Relaxed point defects in Cu2MgP2S6 (R3)

Each is one defect in a periodic cell, named by the atoms that it adds and removes. Nearby atoms may have rearranged, and its site needn't be the most stable one. Unless it was free, the lattice is the bulk crystal's, which may come from another functional.

One interstitial Cu atom (Cu21Mg10P20S60, charge +1), loosely relaxed in r2SCAN+rVV10:
111
Lattice="-6.1042 10.5728 0 3.0521 -1.7621 13.2171 9.1563 8.8106 -6.6085" pbc="T T T"
P 6.112 10.574 -4.285
P 3.062 15.852 -4.276
Cu 9.146 8.799 -4.036
Cu 6.111 14.092 -4.028
S 5.011 5.425 -3.677
S 5.256 8.823 -3.69
S 1.963 10.704 -3.686
S 8.063 10.703 -3.711
S 5.027 12.188 -3.69
S 2.203 14.103 -3.687
S 5.009 15.989 -3.698
S 1.975 17.466 -3.677
S 1.085 1.906 -0.514
S 4.147 3.382 -0.487
S 0.861 5.288 -0.484
S -1.945 7.184 -0.485
S 4.162 7.194 -0.49
S 1.102 8.667 -0.476
S 7.213 8.682 -0.476
S -2.204 10.566 -0.498
S 3.908 10.572 -0.483
S 1.109 12.477 -0.49
S 7.21 12.479 -0.483
S 4.158 13.954 -0.472
S 0.868 15.886 -0.525
S 4.16 17.767 -0.486
Cu 3.061 5.291 -0.169
Cu 0.001 10.571 -0.204
Cu 6.103 10.578 -0.159
Cu 3.059 15.858 -0.164
P -3.068 12.329 0.043
P 0.004 7.046 0.091
P 6.113 7.061 0.081
P 3.059 12.331 0.09
Mg -0.008 3.53 1.208
Mg -3.048 8.788 1.209
Mg 3.062 8.8 1.218
Mg 9.155 8.809 1.231
Mg 6.107 14.081 1.232
Mg 0.061 14.159 1.154
P 2.986 1.743 2.261
P 0.005 7.031 2.323
P 6.112 7.043 2.314
P 3.059 12.327 2.322
Cu 0.043 10.503 2.523
Cu 3.059 5.284 2.561
Cu 6.101 10.564 2.577
Cu 3.04 15.847 2.578
S -1.087 12.405 2.72
S 1.978 3.373 2.914
S -0.853 5.283 2.908
S 5.253 5.28 2.878
S 1.95 7.172 2.912
S 8.053 7.173 2.91
S -1.09 8.645 2.913
S 5.021 8.653 2.908
S -3.919 10.571 2.902
S 2.214 10.57 2.918
S 8.296 10.584 2.905
S 4.999 12.458 2.921
S 1.957 13.939 2.909
S 5.231 15.852 2.916
Cu -1.039 12.265 4.893
S 0.861 1.772 6.131
S 4.19 3.667 6.119
S 1.101 5.15 6.139
S 7.221 5.176 6.149
S -2.192 7.043 6.125
S 3.898 7.038 6.149
S 10.003 7.052 6.125
S 7.206 8.959 6.132
S 4.169 10.406 6.132
S 6.949 12.338 6.131
S 4.15 14.249 6.145
S 1.1 8.968 6.168
S -1.917 10.444 6.244
S 0.876 12.359 6.208
Cu 3.101 12.317 6.441
Cu 3.048 1.77 6.508
Cu 0.005 7.056 6.477
Cu 6.097 7.067 6.472
P -0.003 3.531 6.708
P -3.067 8.774 6.717
P 3.057 8.806 6.721
P 9.157 8.815 6.701
P 6.106 14.098 6.71
P 6.143 3.592 6.778
Mg 6.121 10.576 7.842
Mg 3.006 5.317 7.865
Mg 9.192 5.31 7.856
Mg 0.035 10.531 7.939
P 0 3.524 8.939
P 6.109 3.542 8.994
P -3.063 8.793 8.954
P 3.071 8.812 8.954
Cu 3.048 1.756 9.23
Cu 0.006 7.045 9.212
Cu 6.116 7.049 9.206
Cu 3.066 12.344 9.2
S 1.964 -0.154 9.527
S 5.24 1.786 9.538
S 1.95 3.655 9.522
S -1.084 5.141 9.527
S 5.007 5.158 9.535
S 2.197 7.072 9.548
S -1.122 8.921 9.561
S 1.995 10.437 9.553
S 1.093 1.626 12.737
S -1.959 6.908 12.746
Cu -0.009 3.527 13.061
Cu -3.061 8.811 13.051

P in place of one Cu atom (Cu19Mg10P21S60, charge +2), relaxed in r2SCAN+rVV10:
110
Lattice="-6.1042 10.5728 0 3.0521 -1.7621 13.2171 9.1563 8.8106 -6.6085" pbc="T T T"
P 9.163 8.812 -4.64
P 6.063 10.488 -4.326
P 3.156 15.848 -4.317
Cu 6.136 14.054 -4.074
S 5.019 5.424 -3.727
S 5.224 8.764 -3.717
S 8.108 10.524 -3.655
S 1.966 10.724 -3.696
S 5.076 15.972 -3.711
S 2.109 17.6 -3.653
S 5.11 12.135 -3.649
S 2.206 14.206 -3.638
S 1.112 1.956 -0.542
S 4.162 3.391 -0.458
S 0.879 5.322 -0.533
S -1.929 7.181 -0.538
S 4.151 7.212 -0.494
S 1.107 8.69 -0.494
S 7.2 8.684 -0.485
S -2.196 10.582 -0.455
S 3.901 10.587 -0.492
S 1.095 12.497 -0.486
S 7.209 12.477 -0.503
S 4.149 13.964 -0.488
S 0.85 15.878 -0.511
S 4.151 17.762 -0.48
Cu 3.071 5.306 -0.17
Cu 0.01 10.591 -0.167
Cu 6.096 10.585 -0.16
Cu 3.044 15.863 -0.159
P 0.019 7.07 0.065
P 6.103 7.063 0.076
P -3.053 12.349 0.065
P 3.052 12.347 0.085
Mg 0.051 3.628 1.158
Mg -2.978 8.739 1.164
Mg 3.069 8.838 1.216
Mg 9.158 8.821 1.22
Mg 0.042 14.115 1.224
Mg 6.107 14.098 1.211
P 3.011 1.851 2.296
P 0.008 7.055 2.299
P 6.103 7.055 2.307
P 3.048 12.343 2.316
Cu 3.051 5.335 2.568
Cu -0.007 10.583 2.563
Cu 6.1 10.577 2.566
Cu 3.047 15.859 2.566
S 1.933 3.441 2.908
S -0.842 5.292 2.895
S 5.24 5.295 2.887
S 1.935 7.21 2.913
S 8.046 7.18 2.895
S -1.094 8.669 2.897
S 5.016 8.669 2.905
S 2.18 10.594 2.902
S 8.294 10.591 2.903
S 4.992 12.469 2.905
S 1.957 13.958 2.915
S 5.244 15.873 2.898
S -4.098 10.632 2.957
S -1.198 12.414 2.969
S 0.857 1.77 6.125
S 4.14 3.661 6.126
S 7.179 5.137 6.064
S 1.101 5.151 6.117
S 9.971 7.028 6.053
S -2.195 7.05 6.119
S 3.905 7.058 6.115
S 1.107 8.957 6.122
S 7.208 8.961 6.139
S -1.96 10.43 6.109
S 4.168 10.435 6.12
S 0.851 12.334 6.104
S 4.165 14.232 6.143
S 6.969 12.324 6.151
Cu 6.101 7.05 6.411
Cu 0.003 7.056 6.449
Cu 3.049 12.326 6.423
Cu 3.049 1.756 6.471
P 0.002 3.533 6.691
P 6.092 3.516 6.676
P -3.05 8.808 6.692
P 3.057 8.817 6.691
P 9.161 8.796 6.66
P 6.122 14.098 6.67
Mg 3.042 5.293 7.822
Mg 9.052 5.259 7.755
Mg 0.003 10.569 7.816
Mg 6.076 10.568 7.847
P 0.004 3.527 8.921
P 6.11 3.533 8.908
P -3.05 8.814 8.922
P 3.064 8.821 8.922
Cu 3.072 1.771 9.193
Cu 0.018 7.056 9.181
Cu 6.082 7.052 9.154
Cu 3.076 12.342 9.155
S 1.976 -0.133 9.509
S 5.271 1.781 9.507
S 1.952 3.659 9.508
S 5.023 5.145 9.506
S -1.077 5.151 9.501
S 2.212 7.074 9.52
S -1.101 8.944 9.507
S 1.988 10.446 9.509
S -1.904 6.873 12.675
S 1.116 1.611 12.751
Cu 0.021 3.521 13.016
Cu -3.042 8.809 12.963

One Cu vacancy (Cu19Mg10P20S60, charge -1), relaxed in r2SCAN+rVV10:
109
Lattice="-6.1042 10.5728 0 3.0521 -1.7621 13.2171 9.1563 8.8106 -6.6085" pbc="T T T"
P 6.101 10.576 -4.295
P 3.045 15.86 -4.301
Cu 6.105 14.098 -4.051
Cu 9.143 8.81 -4.048
S 4.987 5.419 -3.712
S 5.24 8.824 -3.717
S 1.935 10.709 -3.708
S 8.048 10.709 -3.72
S 5.013 12.195 -3.719
S 2.186 14.109 -3.718
S 4.994 15.991 -3.722
S 1.959 17.476 -3.709
S 1.09 1.903 -0.493
S 4.137 3.382 -0.488
S 0.849 5.292 -0.494
S -1.953 7.194 -0.493
S 4.149 7.173 -0.471
S 1.095 8.681 -0.499
S -2.213 10.572 -0.497
S 3.968 10.628 -0.455
S 7.203 12.387 -0.454
S 1.073 12.486 -0.477
S 4.116 13.957 -0.48
S 0.837 15.85 -0.488
S 4.127 17.764 -0.507
S 7.104 8.716 -0.443
Cu 3.046 5.285 -0.155
Cu -0.013 10.576 -0.171
Cu 3.032 15.858 -0.17
P 0.004 7.06 0.073
P 6.127 7.072 0.073
P -3.06 12.335 0.076
P 3.043 12.298 0.072
Mg -0.004 3.532 1.208
Mg -3.052 8.813 1.206
Mg 9.08 8.826 1.164
Mg 3.1 8.867 1.171
Mg 6.109 14.031 1.163
Mg 0.009 14.111 1.207
P 3.046 1.762 2.305
P 6.104 7.049 2.299
P 0.009 7.055 2.301
P 3.045 12.333 2.299
Cu 3.058 5.293 2.57
Cu 0.004 10.576 2.563
Cu 6.095 10.568 2.587
Cu 3.04 15.853 2.559
S 1.964 3.385 2.888
S -0.858 5.305 2.89
S 5.249 5.294 2.9
S 1.955 7.194 2.872
S 8.049 7.178 2.903
S -1.087 8.67 2.886
S 5.016 8.66 2.908
S -3.924 10.584 2.887
S 2.19 10.581 2.907
S 8.288 10.591 2.897
S -1.113 12.465 2.888
S 4.988 12.464 2.9
S 1.956 13.947 2.907
S 5.236 15.855 2.862
S 0.854 1.788 6.122
S 4.148 3.668 6.115
S 1.104 5.162 6.126
S 7.196 5.152 6.124
S -2.217 7.046 6.095
S 3.9 7.055 6.124
S 9.997 7.054 6.114
S 1.092 8.957 6.115
S 7.2 8.958 6.117
S -1.969 10.429 6.109
S 4.141 10.437 6.122
S 0.847 12.341 6.118
S 6.946 12.341 6.115
S 4.144 14.245 6.119
Cu 3.042 1.765 6.427
Cu -0.02 7.053 6.42
Cu 6.099 7.057 6.45
Cu 3.045 12.342 6.447
P -0.044 3.548 6.676
P 6.095 3.53 6.685
P -3.077 8.804 6.667
P 3.042 8.815 6.688
P 9.15 8.816 6.691
P 6.095 14.101 6.687
Mg 3.027 5.279 7.816
Mg 9.15 5.292 7.822
Mg -0.022 10.569 7.809
Mg 6.1 10.571 7.819
P -0.014 3.528 8.902
P 6.093 3.526 8.913
P -3.077 8.804 8.896
P 3.042 8.813 8.917
Cu 3.027 1.759 9.154
Cu -0.017 7.051 9.153
Cu 6.099 7.055 9.183
Cu 3.046 12.338 9.18
S 1.938 -0.148 9.473
S 5.223 1.776 9.489
S 1.933 3.66 9.507
S -1.097 5.147 9.51
S 5.009 5.147 9.496
S 2.175 7.066 9.498
S -1.128 8.944 9.487
S 1.953 10.434 9.498
S 1.091 1.625 12.726
S -1.964 6.911 12.727
Cu -0.01 3.529 13.04
Cu -3.067 8.812 13.045
